Relaxed structures from a DFT study of P substituting for Sc at the Σ11 (113)[1-10] symmetric tilt grain boundary in L12 Al3Sc

They can include metastable forms and reference structures, such as a clean host or a free molecule. Learned potentials proposed many of the starting structures, and made any amorphous part.

A slab (Al132PSc43), relaxed in r2SCAN with the first 24 atoms held:
176
Lattice="11.5587 0 0 -2.8897 9.5839 0 0 0 39.16" pbc="T T F"
Sc -1.445 7.403 18.724
Sc 4.334 7.403 18.724
Al -0.007 2.579 18.839
Al 2.896 2.579 18.839
Al 5.773 2.579 18.839
Al 8.675 2.579 18.839
Al 1.444 7.412 18.81
Al 7.224 7.412 18.81
Al 4.334 4.71 20.189
Al 10.114 4.71 20.189
Sc 1.444 4.84 20.193
Sc 7.224 4.84 20.193
Al 0.034 9.574 20.193
Al 2.855 9.574 20.193
Al 5.814 9.574 20.193
Al 8.635 9.574 20.193
Al -0.008 2.581 21.546
Al 2.897 2.581 21.546
Al 5.772 2.581 21.546
Al 8.677 2.581 21.546
Al 1.444 7.412 21.581
Al 7.224 7.412 21.581
Sc -1.445 7.401 21.663
Sc 4.334 7.401 21.663
P 4.34 0.881 5.184
Sc 1.444 4.725 6.485
Sc 7.226 4.725 6.492
Al -1.449 4.972 6.55
Al 4.34 4.99 6.529
Al -0.135 9.446 6.49
Al 3.033 9.443 6.49
Al 5.863 9.554 6.546
Al 8.583 9.556 6.545
Sc 4.338 2.199 7.531
Al 5.807 6.979 7.625
Al 8.647 6.983 7.618
Al 7.248 2.149 7.687
Al 1.423 2.152 7.686
Sc 10.113 2.25 7.673
Al 0.028 6.944 7.663
Al 2.861 6.94 7.667
Al -0.005 4.366 8.942
Al 2.909 4.353 8.922
Al 5.767 4.353 8.92
Al 8.672 4.367 8.942
Al 1.447 9.12 8.947
Sc -1.437 9.13 8.963
Sc 4.33 9.123 8.966
Al 7.225 9.142 8.961
Al 2.891 1.75 10.147
Al 5.784 1.752 10.148
Al -1.444 6.519 10.13
Al 4.335 6.51 10.127
Al 0.009 1.757 10.16
Al 8.659 1.757 10.159
Sc 1.448 6.511 10.23
Sc 7.223 6.517 10.211
Al 1.449 3.918 11.428
Sc 4.336 3.925 11.419
Al 7.221 3.92 11.425
Sc 10.114 3.928 11.426
Al 0.005 8.713 11.417
Al 2.889 8.712 11.419
Al 5.77 8.707 11.419
Al 8.68 8.708 11.417
Sc 1.445 1.317 12.65
Al 4.336 1.313 12.638
Sc 7.226 1.317 12.651
Al 10.114 1.314 12.652
Al -0.004 6.099 12.668
Al 2.895 6.098 12.667
Al 5.776 6.096 12.662
Al 8.674 6.098 12.664
Al -0.002 3.492 13.896
Al 2.894 3.492 13.893
Al 5.777 3.493 13.893
Al 8.67 3.493 13.895
Al -1.443 8.283 13.889
Sc 1.445 8.29 13.882
Al 4.333 8.283 13.891
Sc 7.224 8.287 13.879
Al 0.002 0.881 15.121
Al 2.888 0.882 15.121
Al 5.781 0.882 15.122
Al 8.666 0.881 15.122
Al 1.445 5.67 15.142
Al 7.225 5.67 15.141
Sc -1.445 5.663 15.162
Sc 4.336 5.663 15.161
Al 0.003 7.85 16.342
Al 2.886 7.85 16.341
Al 5.781 7.851 16.34
Al 8.667 7.851 16.34
Sc 1.445 3.052 16.359
Al 4.335 3.052 16.386
Sc 7.224 3.053 16.358
Al 10.114 3.05 16.384
Sc 4.334 0.418 17.576
Sc 10.114 0.419 17.576
Al 1.445 0.47 17.633
Al 7.224 0.47 17.633
Al 0.011 5.197 17.64
Al 2.88 5.197 17.641
Al 5.789 5.196 17.64
Al 8.659 5.197 17.641
Al 0.009 5.197 22.746
Al 2.88 5.197 22.745
Al 5.788 5.196 22.745
Al 8.659 5.197 22.745
Sc 4.335 0.418 22.804
Sc 10.114 0.419 22.806
Al 1.444 0.471 22.753
Al 7.224 0.47 22.754
Al 4.334 3.049 24.005
Sc 1.445 3.053 24.022
Sc 7.224 3.051 24.024
Al 10.115 3.051 24.011
Al 5.779 7.855 24.05
Al 8.667 7.856 24.048
Al 0.001 7.858 24.051
Al 2.89 7.856 24.051
Sc -1.445 5.669 25.231
Al 1.443 5.676 25.225
Sc 4.335 5.663 25.23
Al 7.226 5.673 25.225
Al 0.005 0.88 25.262
Al 2.885 0.879 25.265
Al 5.783 0.878 25.265
Al 8.665 0.88 25.263
Al 0.002 3.492 26.491
Al 2.882 3.489 26.491
Al 5.787 3.488 26.491
Al 8.668 3.491 26.491
Al -1.443 8.284 26.522
Sc 1.444 8.296 26.517
Al 4.334 8.283 26.519
Sc 7.225 8.293 26.511
Sc 1.45 1.321 27.744
Al 4.333 1.317 27.74
Sc 7.219 1.32 27.746
Al 10.114 1.324 27.718
Al 0.007 6.089 27.716
Al 2.883 6.091 27.711
Al 5.787 6.089 27.71
Al 8.663 6.085 27.714
Sc 4.335 3.906 28.907
Sc 10.113 3.915 28.949
Al 1.45 3.9 29.043
Al 7.219 3.894 29.043
Al 0.011 8.743 29.01
Al 2.877 8.735 29.009
Al 5.795 8.729 28.991
Al 8.656 8.736 28.993
Al 4.33 6.517 30.138
Al -0.01 1.75 30.213
Al 8.673 1.738 30.218
Al -1.439 6.546 30.152
Sc 1.44 6.518 30.151
Sc 7.229 6.51 30.156
Al 2.942 1.774 30.333
Al 5.732 1.763 30.335
Al 2.922 4.337 31.482
Al 5.752 4.31 31.483
Sc -1.481 9.197 31.46
Sc 4.369 9.153 31.454
Al -0.012 4.395 31.568
Al 8.663 4.368 31.561
Al 7.221 9.042 31.606
Al 1.446 9.176 31.606
Al 2.969 6.928 32.539
Al 5.676 6.854 32.542
Al 1.417 2.32 32.559
Al 7.254 2.278 32.565
Al 8.764 6.925 32.55
Al -0.072 7.003 32.554
Sc 10.116 2.09 32.676

A slab (Al132PSc43), relaxed in r2SCAN with the first 24 atoms held:
176
Lattice="11.5587 0 0 -2.8897 9.5839 0 0 0 39.16" pbc="T T F"
Sc -1.445 7.403 18.724
Sc 4.334 7.403 18.724
Al -0.007 2.579 18.839
Al 2.896 2.579 18.839
Al 5.773 2.579 18.839
Al 8.675 2.579 18.839
Al 1.444 7.412 18.81
Al 7.224 7.412 18.81
Al 4.334 4.71 20.189
Al 10.114 4.71 20.189
Sc 1.444 4.84 20.193
Sc 7.224 4.84 20.193
Al 0.034 9.574 20.193
Al 2.855 9.574 20.193
Al 5.814 9.574 20.193
Al 8.635 9.574 20.193
Al -0.008 2.581 21.546
Al 2.897 2.581 21.546
Al 5.772 2.581 21.546
Al 8.677 2.581 21.546
Al 1.444 7.412 21.581
Al 7.224 7.412 21.581
Sc -1.445 7.401 21.663
Sc 4.334 7.401 21.663
Sc 1.446 4.728 6.496
Sc 7.225 4.728 6.497
Al -1.443 4.983 6.55
Al 4.336 4.983 6.55
Al 0.082 9.556 6.591
Al 2.809 9.557 6.589
Al 5.861 9.556 6.591
Al 8.589 9.557 6.59
Al 1.446 2.104 7.559
Al 7.225 2.104 7.559
Al 0.027 6.992 7.623
Al 2.865 6.991 7.622
Al 5.806 6.992 7.623
Al 8.645 6.991 7.622
Sc 4.336 2.244 7.659
Sc 10.115 2.245 7.659
Al 0 4.364 8.936
Al 2.891 4.364 8.938
Al 5.779 4.364 8.936
Al 8.671 4.364 8.938
Sc -1.444 9.122 8.988
Sc 4.335 9.122 8.988
Al 1.446 9.154 8.992
Al 7.225 9.154 8.992
Al 2.878 1.759 10.15
Al 8.658 1.758 10.15
Al -1.444 6.513 10.123
Al 4.335 6.513 10.123
Al 0.013 1.759 10.151
Al 5.792 1.759 10.151
Sc 1.446 6.52 10.217
Sc 7.225 6.519 10.217
Al 1.446 3.928 11.433
Sc 4.335 3.928 11.42
Al 7.225 3.928 11.433
Sc 10.115 3.928 11.42
Al -0.005 8.705 11.429
Al 2.897 8.705 11.429
Al 5.775 8.705 11.429
Al 8.676 8.705 11.428
Sc 1.445 1.318 12.645
Al 4.335 1.313 12.64
Sc 7.225 1.318 12.645
Al 10.115 1.313 12.64
Al -0.005 6.099 12.666
Al 2.897 6.099 12.666
Al 5.774 6.099 12.666
Al 8.676 6.099 12.666
Al -0.003 3.491 13.894
Al 2.894 3.491 13.894
Al 5.776 3.491 13.894
Al 8.673 3.491 13.894
Al -1.445 8.283 13.896
Sc 1.445 8.287 13.885
Al 4.335 8.283 13.896
Sc 7.224 8.287 13.885
Al 0.002 0.883 15.119
Al 2.887 0.883 15.12
Al 5.781 0.883 15.119
Al 8.667 0.883 15.12
Al 1.445 5.669 15.141
Al 7.225 5.67 15.141
Sc -1.444 5.663 15.163
Sc 4.335 5.663 15.162
Al 0.002 7.85 16.343
Al 2.887 7.85 16.343
Al 5.782 7.85 16.343
Al 8.666 7.85 16.343
Sc 1.445 3.052 16.358
Al 4.335 3.052 16.385
Sc 7.224 3.052 16.358
Al 10.114 3.052 16.386
Sc 4.334 0.418 17.575
Sc 10.113 0.419 17.576
Al 1.445 0.47 17.634
Al 7.224 0.47 17.634
Al 0.011 5.197 17.64
Al 2.88 5.196 17.642
Al 5.789 5.196 17.64
Al 8.659 5.197 17.641
Al 0.009 5.197 22.744
Al 2.88 5.198 22.745
Al 5.788 5.196 22.747
Al 8.659 5.197 22.745
Sc 4.337 0.417 22.803
Sc 10.113 0.421 22.806
Al 1.444 0.471 22.751
Al 7.224 0.47 22.758
Al 4.333 3.048 24.004
Sc 1.443 3.056 24.021
Sc 7.221 3.051 24.028
Al 10.111 3.053 24.011
Al 5.778 7.856 24.05
Al 8.668 7.854 24.045
Al 0.003 7.857 24.05
Al 2.892 7.857 24.054
Sc -1.443 5.669 25.228
Al 1.444 5.678 25.229
Sc 4.335 5.663 25.235
Al 7.229 5.673 25.22
Al 0.002 0.883 25.254
Al 2.886 0.879 25.258
Al 5.786 0.877 25.27
Al 8.661 0.881 25.271
Al -0.002 3.5 26.489
Al 2.877 3.493 26.483
Al 5.789 3.482 26.496
Al 8.667 3.491 26.499
Al -1.442 8.278 26.514
Sc 1.446 8.299 26.521
Al 4.338 8.29 26.524
Sc 7.231 8.291 26.503
Sc 1.436 1.321 27.715
Al 4.313 1.314 27.735
Al 10.109 1.326 27.716
Al 0.016 6.096 27.724
Al 2.885 6.094 27.716
Al 5.8 6.093 27.702
Al 8.672 6.084 27.705
Sc 7.209 1.32 27.786
Sc 4.342 3.907 28.89
Al 1.456 3.91 29.021
Sc 10.11 3.915 28.968
Al 0 8.742 28.989
Al 2.87 8.744 29.019
Al 5.8 8.723 28.982
Al 8.661 8.739 28.969
Al 7.233 3.895 29.069
Al 4.378 6.52 30.106
Sc 7.266 6.53 30.131
Al -1.425 6.563 30.141
Al 8.71 1.716 30.218
Al 0.018 1.754 30.195
Sc 1.48 6.534 30.198
Al 2.902 1.75 30.272
Al 5.692 1.797 30.343
Al 2.951 4.251 31.433
Al 5.756 4.395 31.437
Sc 4.346 9.131 31.474
Sc -1.508 9.178 31.453
Al 0.069 4.382 31.561
Al 8.747 4.445 31.555
Al 1.345 9.074 31.587
Al 7.219 9.07 31.573
Al 7.382 2.391 32.542
Al 3.125 6.686 32.535
Al 1.473 2.274 32.556
Al -0.134 6.942 32.562
Al 5.791 6.885 32.581
Al 8.703 6.952 32.603
Sc 10.215 2.114 32.654
P 5.487 1.084 32.757

A slab (Al132PSc43), relaxed in r2SCAN with the first 24 atoms held:
176
Lattice="11.5587 0 0 -2.8897 9.5839 0 0 0 39.16" pbc="T T F"
Sc -1.445 7.403 18.724
Sc 4.334 7.403 18.724
Al -0.007 2.579 18.839
Al 2.896 2.579 18.839
Al 5.773 2.579 18.839
Al 8.675 2.579 18.839
Al 1.444 7.412 18.81
Al 7.224 7.412 18.81
Al 4.334 4.71 20.189
Al 10.114 4.71 20.189
Sc 1.444 4.84 20.193
Sc 7.224 4.84 20.193
Al 0.034 9.574 20.193
Al 2.855 9.574 20.193
Al 5.814 9.574 20.193
Al 8.635 9.574 20.193
Al -0.008 2.581 21.546
Al 2.897 2.581 21.546
Al 5.772 2.581 21.546
Al 8.677 2.581 21.546
Al 1.444 7.412 21.581
Al 7.224 7.412 21.581
Sc -1.445 7.401 21.663
Sc 4.334 7.401 21.663
P 2.908 2.827 5.832
Sc 7.272 4.702 6.523
Sc 1.372 4.757 6.454
Al -1.475 5.011 6.545
Al 8.656 0.024 6.565
Al 11.419 0.051 6.591
Al 2.939 9.415 6.568
Al 3.319 0.594 6.676
Al 4.337 4.666 6.68
Al 5.783 6.965 7.543
Al 8.646 7.04 7.534
Al 0.024 7.005 7.644
Al 7.163 2.114 7.744
Al 1.391 2.221 7.695
Sc 10.072 2.287 7.684
Al 2.885 6.893 7.652
Al 5.747 4.229 8.931
Al -0.004 4.399 8.932
Sc -1.418 9.178 8.895
Al 2.88 4.361 8.995
Al 8.669 4.382 8.954
Sc 4.36 9.048 9.021
Al 1.504 9.165 8.979
Al 7.216 9.172 8.981
Al 2.941 1.777 10.057
Al -1.458 6.549 10.114
Al 4.311 6.47 10.145
Al 5.783 1.724 10.158
Al 8.648 1.746 10.174
Al -0.005 1.752 10.167
Sc 1.424 6.546 10.243
Sc 7.202 6.518 10.168
Al 1.45 3.936 11.434
Al 7.22 3.911 11.429
Sc 10.116 3.932 11.406
Al -0.009 8.731 11.402
Al 2.896 8.706 11.439
Al 5.782 8.705 11.434
Al 8.687 8.714 11.394
Sc 4.339 3.916 11.452
Sc 1.452 1.325 12.634
Al 4.343 1.313 12.643
Al 10.117 1.314 12.645
Al 8.672 6.105 12.649
Sc 7.234 1.306 12.677
Al -0.018 6.11 12.662
Al 2.888 6.101 12.676
Al 5.781 6.091 12.659
Al -0.005 3.493 13.893
Al 2.893 3.488 13.896
Al 5.785 3.487 13.902
Al 8.676 3.494 13.893
Al -1.449 8.288 13.878
Sc 1.436 8.295 13.878
Al 4.332 8.276 13.904
Sc 7.224 8.287 13.874
Al 0.003 0.885 15.113
Al 2.885 0.884 15.12
Al 5.78 0.879 15.129
Al 8.671 0.88 15.127
Al 1.443 5.672 15.141
Al 7.227 5.668 15.137
Sc -1.445 5.669 15.159
Sc 4.337 5.657 15.161
Al 5.781 7.849 16.341
Al 0 7.853 16.34
Al 2.887 7.851 16.342
Al 8.665 7.85 16.339
Al 4.336 3.05 16.391
Sc 1.446 3.054 16.358
Sc 7.226 3.052 16.36
Al 10.115 3.053 16.383
Sc 4.332 0.417 17.58
Sc 10.115 0.419 17.574
Al 1.444 0.471 17.631
Al 7.224 0.469 17.635
Al 0.009 5.196 17.639
Al 2.881 5.196 17.642
Al 5.789 5.197 17.64
Al 8.659 5.198 17.639
Al 0.01 5.197 22.746
Al 2.88 5.197 22.745
Al 5.788 5.197 22.745
Al 8.659 5.198 22.746
Sc 4.334 0.42 22.807
Sc 10.114 0.419 22.807
Al 1.444 0.47 22.754
Al 7.224 0.469 22.754
Sc 1.445 3.051 24.02
Al 4.335 3.053 24.006
Sc 7.224 3.051 24.02
Al 10.114 3.053 24.006
Al 8.667 7.853 24.05
Al 0.001 7.854 24.051
Al 2.887 7.854 24.05
Al 5.78 7.854 24.05
Sc -1.445 5.668 25.232
Al 1.445 5.674 25.229
Sc 4.335 5.668 25.231
Al 7.224 5.673 25.229
Al 0.004 0.879 25.263
Al 2.886 0.879 25.264
Al 5.783 0.879 25.263
Al 8.665 0.879 25.264
Al 0.005 3.493 26.49
Al 2.885 3.493 26.49
Al 5.784 3.493 26.49
Al 8.664 3.493 26.49
Al -1.445 8.278 26.523
Sc 1.445 8.29 26.512
Al 4.334 8.278 26.523
Sc 7.224 8.29 26.511
Sc 1.445 1.318 27.739
Al 4.334 1.319 27.719
Sc 7.224 1.318 27.739
Al 10.114 1.319 27.719
Al 0.007 6.089 27.718
Al 2.883 6.089 27.718
Al 5.787 6.089 27.718
Al 8.662 6.088 27.717
Sc 4.334 3.908 28.937
Sc 10.113 3.908 28.937
Al 1.444 3.902 29.031
Al 7.224 3.902 29.03
Al 0.012 8.73 29.003
Al 2.877 8.729 29.004
Al 5.791 8.729 29.002
Al 8.656 8.73 29.004
Al -0.001 1.753 30.218
Al 2.889 1.753 30.219
Al 5.779 1.753 30.218
Al 8.668 1.753 30.219
Al -1.445 6.541 30.157
Sc 1.445 6.509 30.168
Al 4.334 6.541 30.157
Sc 7.224 6.509 30.168
Al -0.025 4.38 31.532
Al 2.914 4.38 31.531
Al 5.754 4.38 31.532
Al 8.693 4.38 31.531
Sc -1.445 9.215 31.492
Sc 4.334 9.215 31.492
Al 1.445 9.074 31.601
Al 7.224 9.074 31.6
Al 1.445 2.37 32.603
Al 7.224 2.37 32.603
Al -0.084 6.943 32.563
Al 2.973 6.942 32.561
Al 5.696 6.943 32.563
Al 8.752 6.943 32.561
Sc 4.334 2.116 32.66
Sc 10.114 2.116 32.66
